Relaxed surfaces of Cd7Ga (P-6m2)

Miller indices refer to the conventional cell with roughly a = 5.9 Å, c = 5.5 Å. A slab's termination, or an adsorbate's site, needn't be the most stable one. Unless it was free, the lattice is the bulk crystal's, which may come from another functional.

A (0001) slab (21 Cd and 3 Ga atoms), relaxed in PBEsol with the first 8 atoms held:
24
Lattice="6.0066 0 0 -3.0033 5.2019 0 0 0 27.5667" pbc="T T F"
Cd 1.505 0.869 12.465
Cd 4.501 0.869 12.465
Ga 0 3.468 12.465
Cd 3.003 3.464 12.465
Cd 0 0 15.102
Cd -1.49 2.608 15.102
Cd 1.49 2.608 15.102
Cd 0 5.188 15.102
Cd 1.507 0.87 7.182
Cd 4.499 0.87 7.182
Cd 3.003 3.461 7.182
Ga 0 3.468 7.374
Cd 0 0 9.889
Cd -1.498 2.603 9.899
Cd 1.498 2.603 9.899
Cd 0 5.197 9.899
Ga 0 3.468 17.622
Cd 1.506 0.87 17.687
Cd 4.5 0.87 17.687
Cd 3.003 3.463 17.687
Cd 0 0 20.315
Cd -1.497 2.604 20.337
Cd 1.497 2.604 20.337
Cd 0 5.196 20.337

A (11-22) slab (63 Cd and 9 Ga atoms), relaxed in PBEsol:
72
Lattice="7.9938 0 0 0 10.4037 0 0 0 32.2202" pbc="T T F"
Cd 0.29 0.579 8.035
Cd 2.426 2.47 8
Cd 6.032 9.022 7.963
Cd 0.938 8.122 8.15
Cd 3.162 9.941 8.139
Cd 5.348 1.477 8.225
Cd 4.617 4.374 8.225
Cd 1.703 5.286 8.236
Ga 3.844 7.15 8.187
Cd 7.505 3.393 8.455
Cd 6.789 6.24 8.643
Ga 3.423 1.196 10.512
Cd 6.997 10.26 10.569
Cd 5.064 7.946 10.681
Cd 2.595 3.768 10.771
Cd 2.496 6.606 10.825
Cd 5.872 2.565 11.082
Cd 1.916 9.432 11.085
Ga 7.804 7.45 11.238
Cd 7.811 4.69 11.398
Cd 0.731 1.824 12.039
Cd 4.923 5.127 12.176
Cd 4.867 10.293 12.528
Cd 3.718 2.595 13.328
Cd 7.744 9.332 13.34
Cd 3.757 7.606 13.366
Cd 1.95 5.133 13.569
Cd 6.811 6.565 13.891
Ga 6.622 1.713 14.12
Cd 2.438 10.331 14.137
Cd 1.283 2.574 15.03
Cd 5.392 4.277 15.175
Cd 1.429 7.573 15.193
Cd 5.413 9.33 15.206
Cd 4.188 1.57 16.11
Cd 0.191 5.036 16.11
Ga 4.188 6.715 16.11
Cd 0.191 10.352 16.11
Cd 2.984 4.277 17.045
Cd 6.947 7.573 17.027
Cd 2.963 9.33 17.014
Cd 7.092 2.574 17.19
Ga 1.754 1.713 18.101
Cd 5.938 10.331 18.084
Cd 1.565 6.565 18.329
Cd 6.426 5.133 18.652
Cd 4.657 2.595 18.892
Cd 4.619 7.606 18.854
Cd 0.632 9.332 18.88
Cd 3.509 10.293 19.692
Cd 3.453 5.127 20.044
Cd 7.644 1.824 20.182
Cd 0.565 4.69 20.823
Ga 0.571 7.45 20.982
Cd 2.504 2.565 21.138
Cd 6.46 9.432 21.136
Cd 5.781 3.768 21.45
Cd 5.879 6.606 21.395
Cd 3.311 7.946 21.539
Ga 4.952 1.196 21.708
Cd 1.378 10.26 21.651
Cd 1.587 6.24 23.577
Cd 0.871 3.393 23.765
Cd 3.027 1.477 23.995
Cd 3.758 4.374 23.996
Cd 6.672 5.286 23.984
Ga 4.532 7.15 24.033
Cd 7.438 8.122 24.071
Cd 5.213 9.941 24.081
Cd 0.092 0.579 24.185
Cd 5.949 2.47 24.221
Cd 2.344 9.022 24.257

A (10-11) slab (21 Cd and 3 Ga atoms), relaxed in PBEsol with the first 12 atoms held:
24
Lattice="6.0066 0 0 3.0033 7.4082 0 0 0 24.8773" pbc="T T F"
Cd 4.501 6.244 10.28
Cd 7.512 6.244 10.28
Cd 1.513 1.934 10.894
Cd 4.493 1.934 10.894
Ga 3.003 4.416 12.133
Cd 6.007 4.413 12.136
Cd 3.003 0.103 12.75
Cd 6.007 0.093 12.76
Cd 1.498 2.591 13.984
Cd 4.509 2.591 13.984
Cd 4.493 5.69 14.598
Cd 7.52 5.69 14.598
Cd 4.507 5.836 7.266
Cd 7.507 5.836 7.266
Ga 3.003 0.759 8.33
Cd 6.007 0.804 8.338
Cd 3.003 3.617 8.703
Cd 6.007 3.738 8.853
Cd 3.003 0.73 16.13
Ga 6.007 0.695 16.082
Cd 6.007 3.603 16.538
Cd 3.003 3.662 16.506
Cd 4.498 6.019 17.642
Cd 7.515 6.019 17.642
